Relaxed structures from a DFT study of SiCl3 adsorbed on Co/Si-terminated CoSi(100) precovered with 7.7 O per nm²

They can include metastable forms and reference structures, such as a clean host or a free molecule. Learned potentials proposed many of the starting structures, and made any amorphous part.

A slab (Cl3Co48O9Si49), relaxed in rev-vdW-DF2 with the first 48 atoms held:
109
Lattice="12.4992 0 0 -3.1248 9.3744 0 0 0 25" pbc="T T F"
Co 0 2.219 6
Co 6.25 2.219 6
Co 3.125 5.344 6
Co 9.374 5.344 6
Co 0 8.469 6
Co 6.25 8.469 6
Si 0.983 0 6.055
Si 7.232 0 6.055
Si 4.107 3.125 6.055
Si 10.357 3.125 6.055
Si 0.983 6.25 6.055
Si 7.232 6.25 6.055
Si 4.687 0.58 6.874
Si 10.937 0.58 6.874
Co 2.468 1.562 6.929
Co 8.718 1.562 6.929
Si 1.562 3.704 6.874
Si 7.812 3.704 6.874
Co -0.657 4.687 6.929
Co 5.593 4.687 6.929
Si -1.562 6.829 6.874
Si 4.687 6.829 6.874
Co 2.468 7.812 6.929
Co 8.718 7.812 6.929
Co 4.687 2.468 8.21
Co 10.937 2.468 8.21
Co 1.562 5.593 8.21
Co 7.812 5.593 8.21
Co -1.562 8.718 8.21
Co 4.687 8.718 8.21
Si 0.58 1.562 8.264
Si 6.829 1.562 8.264
Si 3.704 4.687 8.264
Si 9.954 4.687 8.264
Si 0.58 7.812 8.264
Si 6.829 7.812 8.264
Co 5.344 0 9.139
Co 11.594 0 9.139
Si 3.125 0.983 9.084
Si 9.374 0.983 9.084
Co 2.219 3.125 9.139
Co 8.469 3.125 9.139
Si 0 4.107 9.084
Si 6.25 4.107 9.084
Co -0.906 6.25 9.139
Co 5.344 6.25 9.139
Si 3.125 7.232 9.084
Si 9.374 7.232 9.084
Si 0.983 0.003 10.431
Co 0.011 2.255 10.403
Co 6.271 2.255 10.384
Co 3.139 5.33 10.414
Co 9.362 5.35 10.432
Co 0.015 8.449 10.374
Si 7.236 0.097 10.512
Si 4.131 3.148 10.493
Si 10.342 3.144 10.53
Si 0.987 6.212 10.479
Si 7.235 6.188 10.515
Co 6.231 8.463 10.453
Co 2.509 1.558 11.239
Si 4.746 0.571 11.271
Si 10.917 0.565 11.3
Si 1.584 3.675 11.311
Si -1.589 6.822 11.299
Si 4.648 6.83 11.259
Co 2.454 7.813 11.273
Si 7.751 3.658 11.381
Co -0.676 4.707 11.427
Co 8.688 7.801 11.384
Co 8.756 1.571 11.456
Co 5.602 4.659 11.494
Co -1.55 8.748 12.492
Si 0.717 1.585 12.616
Co 4.571 2.35 12.57
Co 11.089 2.434 12.606
Co 1.547 5.49 12.608
Si 0.536 7.763 12.613
Co 4.538 8.732 12.591
Si 6.792 7.73 12.675
Co 7.934 5.664 12.774
Si 3.648 4.58 12.954
Si 10.098 4.714 12.957
Si 3.119 0.835 13.429
Co 5.094 6.407 13.383
Si 2.974 7.117 13.43
Co 11.797 0.209 13.477
Co 8.479 3.348 13.458
Co 2.057 9.127 13.505
Co 2.203 2.937 13.604
Co -0.872 6.409 13.569
Si 9.487 7.278 13.6
Si 9.379 1.12 13.682
Si 6.075 4.233 13.737
Si -0.039 4.107 13.772
Si 6.702 1.194 13.927
O 6.157 8.806 13.883
O 5.843 2.616 14.122
O 10.803 1.563 14.405
O -1.493 4.71 14.48
O 7.501 4.669 14.45
O 4.667 4.836 14.467
O 8.13 1.692 14.694
O 8.835 8.215 14.762
O 0.943 3.403 14.863
Si 1.479 8.673 15.569
Cl -0.216 7.243 15.681
Cl 3.824 0.84 16.732
Cl 2.861 7.715 16.792

A slab (Cl3Co48O9Si49), relaxed in rev-vdW-DF2 with the first 48 atoms held:
109
Lattice="12.4992 0 0 -3.1248 9.3744 0 0 0 25" pbc="T T F"
Co 0 2.219 6
Co 6.25 2.219 6
Co 3.125 5.344 6
Co 9.374 5.344 6
Co 0 8.469 6
Co 6.25 8.469 6
Si 0.983 0 6.055
Si 7.232 0 6.055
Si 4.107 3.125 6.055
Si 10.357 3.125 6.055
Si 0.983 6.25 6.055
Si 7.232 6.25 6.055
Si 4.687 0.58 6.874
Si 10.937 0.58 6.874
Co 2.468 1.562 6.929
Co 8.718 1.562 6.929
Si 1.562 3.704 6.874
Si 7.812 3.704 6.874
Co -0.657 4.687 6.929
Co 5.593 4.687 6.929
Si -1.562 6.829 6.874
Si 4.687 6.829 6.874
Co 2.468 7.812 6.929
Co 8.718 7.812 6.929
Co 4.687 2.468 8.21
Co 10.937 2.468 8.21
Co 1.562 5.593 8.21
Co 7.812 5.593 8.21
Co -1.562 8.718 8.21
Co 4.687 8.718 8.21
Si 0.58 1.562 8.264
Si 6.829 1.562 8.264
Si 3.704 4.687 8.264
Si 9.954 4.687 8.264
Si 0.58 7.812 8.264
Si 6.829 7.812 8.264
Co 5.344 0 9.139
Co 11.594 0 9.139
Si 3.125 0.983 9.084
Si 9.374 0.983 9.084
Co 2.219 3.125 9.139
Co 8.469 3.125 9.139
Si 0 4.107 9.084
Si 6.25 4.107 9.084
Co -0.906 6.25 9.139
Co 5.344 6.25 9.139
Si 3.125 7.232 9.084
Si 9.374 7.232 9.084
Co -0.019 2.224 10.389
Co 6.253 2.251 10.406
Co 3.147 5.375 10.409
Co 9.391 5.378 10.403
Co 0.023 8.479 10.357
Co 6.266 8.502 10.379
Si 7.22 0.029 10.487
Si 4.095 3.127 10.524
Si 10.353 3.145 10.507
Si 0.995 6.229 10.536
Si 7.232 6.295 10.479
Si 0.968 0.055 10.582
Si 4.635 0.553 11.299
Si 10.898 0.588 11.298
Si 7.817 3.751 11.276
Co 5.595 4.682 11.325
Si -1.503 6.799 11.271
Si 4.726 6.857 11.26
Co 2.498 1.577 11.37
Co 8.665 1.579 11.359
Si 1.452 3.644 11.367
Co -0.646 4.683 11.35
Co 2.431 7.818 11.361
Co 8.696 7.828 11.356
Co 10.916 2.437 12.614
Co 1.747 5.58 12.65
Co 7.888 5.68 12.559
Co -1.37 8.606 12.558
Co 4.662 8.704 12.56
Co 4.801 2.388 12.65
Si 10.072 4.707 12.837
Si 6.958 1.605 12.927
Si 3.925 4.662 12.906
Si 0.684 7.674 13.111
Co 11.984 0.256 13.251
Si 7.162 7.77 13.291
Co 5.369 0.164 13.43
Co 2.257 3.343 13.393
Co 5.295 6.418 13.4
Si 9.553 7.174 13.431
Co 8.42 3.383 13.465
Si 6.355 4.202 13.502
Si 3.193 7.241 13.492
Si 2.639 0.981 13.599
Si 9.397 1.202 13.559
Co -0.963 6.265 13.683
O 6.135 8.958 13.995
O 4.137 1.307 14.274
Si -0.059 2.141 14.278
O 7.993 1.718 14.42
O 4.996 4.735 14.422
O 1.755 4.781 14.516
O 1.901 7.921 14.458
O 8.479 8.036 14.457
O 1.621 1.929 14.599
Si 0.16 4.849 14.92
O -0.35 3.345 15.389
Si -1.333 6.815 15.766
Cl -1.116 8.724 16.52
Cl 9.573 5.974 16.787
Cl 0.356 5.791 16.978

A slab (Cl3Co48O9Si49), relaxed in rev-vdW-DF2 with the first 48 atoms held:
109
Lattice="12.4992 0 0 -3.1248 9.3744 0 0 0 25" pbc="T T F"
Co 0 2.219 6
Co 6.25 2.219 6
Co 3.125 5.344 6
Co 9.374 5.344 6
Co 0 8.469 6
Co 6.25 8.469 6
Si 0.983 0 6.055
Si 7.232 0 6.055
Si 4.107 3.125 6.055
Si 10.357 3.125 6.055
Si 0.983 6.25 6.055
Si 7.232 6.25 6.055
Si 4.687 0.58 6.874
Si 10.937 0.58 6.874
Co 2.468 1.562 6.929
Co 8.718 1.562 6.929
Si 1.562 3.704 6.874
Si 7.812 3.704 6.874
Co -0.657 4.687 6.929
Co 5.593 4.687 6.929
Si -1.562 6.829 6.874
Si 4.687 6.829 6.874
Co 2.468 7.812 6.929
Co 8.718 7.812 6.929
Co 4.687 2.468 8.21
Co 10.937 2.468 8.21
Co 1.562 5.593 8.21
Co 7.812 5.593 8.21
Co -1.562 8.718 8.21
Co 4.687 8.718 8.21
Si 0.58 1.562 8.264
Si 6.829 1.562 8.264
Si 3.704 4.687 8.264
Si 9.954 4.687 8.264
Si 0.58 7.812 8.264
Si 6.829 7.812 8.264
Co 5.344 0 9.139
Co 11.594 0 9.139
Si 3.125 0.983 9.084
Si 9.374 0.983 9.084
Co 2.219 3.125 9.139
Co 8.469 3.125 9.139
Si 0 4.107 9.084
Si 6.25 4.107 9.084
Co -0.906 6.25 9.139
Co 5.344 6.25 9.139
Si 3.125 7.232 9.084
Si 9.374 7.232 9.084
Si 0.979 0.022 10.432
Co 0.013 2.261 10.397
Co 6.27 2.26 10.385
Co 3.148 5.342 10.404
Co 9.357 5.34 10.418
Co 0.021 8.463 10.363
Co 6.231 8.47 10.449
Si 7.233 0.104 10.513
Si 4.118 3.146 10.523
Si 10.348 3.137 10.541
Si 0.989 6.229 10.461
Si 7.234 6.183 10.513
Si 4.736 0.596 11.262
Si 10.933 0.567 11.291
Co 2.452 1.563 11.298
Si 1.577 3.699 11.3
Si -1.598 6.8 11.285
Si 4.65 6.842 11.257
Co 2.444 7.826 11.284
Si 7.763 3.664 11.383
Co -0.675 4.708 11.403
Co 8.689 7.789 11.376
Co 8.761 1.578 11.459
Co 5.602 4.66 11.502
Co -1.562 8.695 12.449
Co 4.553 2.349 12.611
Co 11.126 2.4 12.625
Co 1.588 5.583 12.581
Si 0.524 7.774 12.611
Co 4.542 8.754 12.591
Si 6.803 7.73 12.658
Co 7.947 5.649 12.759
Si 0.768 1.554 12.857
Si 3.683 4.67 12.943
Si 10.18 4.68 13.03
Co 5.101 6.443 13.39
Si 2.997 7.182 13.443
Co 11.755 0.143 13.459
Si 3.129 0.816 13.454
Co 2.133 3.217 13.531
Co 8.514 3.355 13.469
Co 2.031 9.167 13.53
Si 0.107 4.117 13.589
Co -0.878 6.414 13.594
Si 9.492 7.233 13.593
Si 9.381 1.121 13.687
Si 6.088 4.265 13.754
Si 6.697 1.221 13.921
O 6.161 8.803 13.875
O 5.845 2.648 14.135
O 1.862 1.485 14.402
O 10.81 1.522 14.426
O -1.27 4.653 14.498
O 7.529 4.677 14.451
O 4.703 4.891 14.494
O 8.13 1.7 14.693
O 8.807 8.157 14.748
Si 1.547 8.617 15.593
Cl -0.256 7.324 15.69
Cl 2.92 7.404 16.61
Cl 4.16 0.706 16.965

A slab (Cl3Co48O9Si49), relaxed in rev-vdW-DF2 with the first 48 atoms held:
109
Lattice="12.4992 0 0 -3.1248 9.3744 0 0 0 25" pbc="T T F"
Co 0 2.219 6
Co 6.25 2.219 6
Co 3.125 5.344 6
Co 9.374 5.344 6
Co 0 8.469 6
Co 6.25 8.469 6
Si 0.983 0 6.055
Si 7.232 0 6.055
Si 4.107 3.125 6.055
Si 10.357 3.125 6.055
Si 0.983 6.25 6.055
Si 7.232 6.25 6.055
Si 4.687 0.58 6.874
Si 10.937 0.58 6.874
Co 2.468 1.562 6.929
Co 8.718 1.562 6.929
Si 1.562 3.704 6.874
Si 7.812 3.704 6.874
Co -0.657 4.687 6.929
Co 5.593 4.687 6.929
Si -1.562 6.829 6.874
Si 4.687 6.829 6.874
Co 2.468 7.812 6.929
Co 8.718 7.812 6.929
Co 4.687 2.468 8.21
Co 10.937 2.468 8.21
Co 1.562 5.593 8.21
Co 7.812 5.593 8.21
Co -1.562 8.718 8.21
Co 4.687 8.718 8.21
Si 0.58 1.562 8.264
Si 6.829 1.562 8.264
Si 3.704 4.687 8.264
Si 9.954 4.687 8.264
Si 0.58 7.812 8.264
Si 6.829 7.812 8.264
Co 5.344 0 9.139
Co 11.594 0 9.139
Si 3.125 0.983 9.084
Si 9.374 0.983 9.084
Co 2.219 3.125 9.139
Co 8.469 3.125 9.139
Si 0 4.107 9.084
Si 6.25 4.107 9.084
Co -0.906 6.25 9.139
Co 5.344 6.25 9.139
Si 3.125 7.232 9.084
Si 9.374 7.232 9.084
Si 0.967 0.027 10.435
Co -0.003 2.248 10.411
Co 6.257 2.247 10.383
Co 3.168 5.343 10.413
Co 9.359 5.339 10.436
Si 1.008 6.225 10.444
Co 0.027 8.468 10.361
Co 6.235 8.501 10.411
Si 7.237 0.101 10.522
Si 4.112 3.138 10.519
Si 7.21 6.241 10.527
Si 10.356 3.119 10.555
Si -1.575 6.812 11.238
Si 4.687 6.874 11.243
Si 4.741 0.596 11.276
Si 10.917 0.578 11.338
Co 2.447 1.558 11.301
Si 1.569 3.668 11.345
Co 2.441 7.837 11.281
Si 7.739 3.63 11.371
Co -0.625 4.688 11.351
Co 8.64 7.813 11.384
Co 8.793 1.57 11.46
Co 5.58 4.659 11.483
Co -1.565 8.68 12.441
Co 4.512 2.35 12.625
Co 1.606 5.565 12.55
Si 0.517 7.742 12.611
Co 4.518 8.745 12.595
Co 11.157 2.517 12.741
Co 7.883 5.593 12.654
Si 10.094 4.759 12.816
Si 0.825 1.581 12.882
Si 3.696 4.655 12.929
Si 7.097 7.7 13.185
Co 8.555 3.347 13.45
Co 5.148 6.471 13.359
Si 3.01 7.157 13.413
Co 11.774 0.202 13.451
Si 3.131 0.759 13.459
Co -0.891 6.297 13.524
Si 9.554 7.198 13.489
Co 2.021 9.129 13.554
Si 9.295 1.101 13.66
Co 2.172 3.24 13.688
Si -0.022 4.251 13.707
Si 6.113 4.271 13.742
O 5.999 8.803 13.945
Si 6.612 1.232 14.009
O 5.792 2.676 14.167
O 1.899 1.426 14.425
O 10.733 1.48 14.395
O 7.568 4.661 14.428
O 4.725 4.927 14.456
O 8.321 7.875 14.487
O 8.079 1.723 14.688
O 0.872 3.747 14.96
Si 1.502 8.454 15.583
Cl -0.236 7.028 15.658
Cl 2.927 7.273 16.566
Cl 4.01 0.449 17.005

A slab (Cl3Co48O9Si49), relaxed in rev-vdW-DF2 with the first 48 atoms held:
109
Lattice="12.4992 0 0 -3.1248 9.3744 0 0 0 25" pbc="T T F"
Co 0 2.219 6
Co 6.25 2.219 6
Co 3.125 5.344 6
Co 9.374 5.344 6
Co 0 8.469 6
Co 6.25 8.469 6
Si 0.983 0 6.055
Si 7.232 0 6.055
Si 4.107 3.125 6.055
Si 10.357 3.125 6.055
Si 0.983 6.25 6.055
Si 7.232 6.25 6.055
Si 4.687 0.58 6.874
Si 10.937 0.58 6.874
Co 2.468 1.562 6.929
Co 8.718 1.562 6.929
Si 1.562 3.704 6.874
Si 7.812 3.704 6.874
Co -0.657 4.687 6.929
Co 5.593 4.687 6.929
Si -1.562 6.829 6.874
Si 4.687 6.829 6.874
Co 2.468 7.812 6.929
Co 8.718 7.812 6.929
Co 4.687 2.468 8.21
Co 10.937 2.468 8.21
Co 1.562 5.593 8.21
Co 7.812 5.593 8.21
Co -1.562 8.718 8.21
Co 4.687 8.718 8.21
Si 0.58 1.562 8.264
Si 6.829 1.562 8.264
Si 3.704 4.687 8.264
Si 9.954 4.687 8.264
Si 0.58 7.812 8.264
Si 6.829 7.812 8.264
Co 5.344 0 9.139
Co 11.594 0 9.139
Si 3.125 0.983 9.084
Si 9.374 0.983 9.084
Co 2.219 3.125 9.139
Co 8.469 3.125 9.139
Si 0 4.107 9.084
Si 6.25 4.107 9.084
Co -0.906 6.25 9.139
Co 5.344 6.25 9.139
Si 3.125 7.232 9.084
Si 9.374 7.232 9.084
Si 0.985 0.036 10.421
Co 0.015 2.252 10.384
Co 6.28 2.253 10.382
Co 3.128 5.338 10.42
Co 9.362 5.332 10.441
Co 0.011 8.466 10.373
Co 6.236 8.494 10.449
Si 7.246 0.118 10.473
Si 4.122 3.134 10.503
Si 10.354 3.128 10.542
Si 0.976 6.201 10.489
Si 7.23 6.193 10.509
Si 4.763 0.559 11.265
Si 10.972 0.591 11.285
Co 2.437 1.579 11.315
Si 1.545 3.697 11.307
Si -1.596 6.827 11.284
Si 4.641 6.862 11.261
Co 2.402 7.766 11.289
Co 8.674 7.806 11.314
Si 7.78 3.64 11.392
Co 5.64 4.648 11.449
Co -0.655 4.71 11.42
Co 8.834 1.561 11.508
Co -1.556 8.744 12.458
Co 4.517 8.825 12.52
Co 4.58 2.321 12.567
Si 0.517 7.78 12.633
Co 11.156 2.451 12.66
Co 1.636 5.543 12.721
Si 6.74 7.788 12.667
Si 3.803 4.69 12.831
Co 7.894 5.722 12.776
Si 0.789 1.513 12.943
Si 10.033 4.826 12.872
Co 5.179 6.428 13.394
Si 3.107 7.208 13.445
Co 11.714 0.077 13.456
Si 3.152 0.822 13.459
Co 2.285 3.25 13.464
Co 8.557 3.338 13.452
Si 9.434 7.353 13.481
Co 2.065 9.141 13.518
Si -0.209 4.112 13.636
Co -0.982 6.5 13.605
Si 9.386 1.002 13.735
Si 6.142 4.21 13.71
Si 6.787 1.161 13.914
O 5.917 2.586 14.067
O 6.807 8.765 14.092
O 1.926 1.59 14.418
O 10.83 1.605 14.378
O 1.186 4.474 14.428
O 7.55 4.653 14.447
O 4.732 4.815 14.427
O -1.539 4.791 14.453
O 8.177 1.604 14.775
Si 1.59 8.635 15.6
Cl -0.177 7.319 15.74
Cl 2.981 7.481 16.656
Cl 4.191 0.772 16.919

A slab (Co48O9Si48), relaxed in rev-vdW-DF2 with the first 48 atoms held:
105
Lattice="12.4992 0 0 -3.1248 9.3744 0 0 0 25" pbc="T T F"
Co 0 2.219 6
Co 6.25 2.219 6
Co 3.125 5.344 6
Co 9.374 5.344 6
Co 0 8.469 6
Co 6.25 8.469 6
Si 0.983 0 6.055
Si 7.232 0 6.055
Si 4.107 3.125 6.055
Si 10.357 3.125 6.055
Si 0.983 6.25 6.055
Si 7.232 6.25 6.055
Si 4.687 0.58 6.874
Si 10.937 0.58 6.874
Co 2.468 1.562 6.929
Co 8.718 1.562 6.929
Si 1.562 3.704 6.874
Si 7.812 3.704 6.874
Co -0.657 4.687 6.929
Co 5.593 4.687 6.929
Si -1.562 6.829 6.874
Si 4.687 6.829 6.874
Co 2.468 7.812 6.929
Co 8.718 7.812 6.929
Co 4.687 2.468 8.21
Co 10.937 2.468 8.21
Co 1.562 5.593 8.21
Co 7.812 5.593 8.21
Co -1.562 8.718 8.21
Co 4.687 8.718 8.21
Si 0.58 1.562 8.264
Si 6.829 1.562 8.264
Si 3.704 4.687 8.264
Si 9.954 4.687 8.264
Si 0.58 7.812 8.264
Si 6.829 7.812 8.264
Co 5.344 0 9.139
Co 11.594 0 9.139
Si 3.125 0.983 9.084
Si 9.374 0.983 9.084
Co 2.219 3.125 9.139
Co 8.469 3.125 9.139
Si 0 4.107 9.084
Si 6.25 4.107 9.084
Co -0.906 6.25 9.139
Co 5.344 6.25 9.139
Si 3.125 7.232 9.084
Si 9.374 7.232 9.084
Si 0.985 0.02 10.446
Co 0.017 2.25 10.393
Co 6.269 2.262 10.391
Co 3.135 5.341 10.406
Co 9.357 5.343 10.418
Co 0.027 8.476 10.372
Co 6.243 8.473 10.44
Si 7.231 0.11 10.494
Si 10.353 3.128 10.523
Si 4.114 3.152 10.537
Si 0.977 6.233 10.472
Si 7.233 6.189 10.519
Si 4.646 6.836 11.247
Si 4.741 0.62 11.263
Si 10.937 0.574 11.289
Co 2.462 1.564 11.316
Si 1.566 3.702 11.302
Si -1.593 6.806 11.273
Co 2.437 7.815 11.272
Co 8.776 1.587 11.421
Si 7.755 3.67 11.379
Co -0.673 4.672 11.362
Co 8.694 7.799 11.366
Co 5.592 4.664 11.526
Co -1.547 8.7 12.478
Co 4.554 8.72 12.522
Co 4.571 2.403 12.636
Co 11.134 2.412 12.625
Co 1.572 5.601 12.597
Si 0.541 7.808 12.696
Si 6.818 7.751 12.664
Co 7.937 5.665 12.754
Si 0.78 1.535 12.878
Si 3.661 4.712 12.947
Si 10.143 4.654 12.984
Co -0.94 6.388 13.449
Co 5.087 6.481 13.393
Co 2.106 9.254 13.372
Co 11.722 0.163 13.464
Si 3.171 0.816 13.488
Co 2.122 3.234 13.522
Co 8.465 3.357 13.452
Si 2.976 7.228 13.451
Si 9.284 1.127 13.642
Si 0.086 4.125 13.572
Si 9.482 7.263 13.612
Si 6.03 4.266 13.795
O 6.091 8.808 13.865
Si 6.482 1.242 14.382
O 1.889 1.509 14.41
O 10.72 1.525 14.383
O 5.715 2.715 14.365
O 7.495 4.691 14.432
O -1.274 4.732 14.467
O 4.665 4.973 14.509
O 8.065 1.723 14.686
O 8.738 8.166 14.752
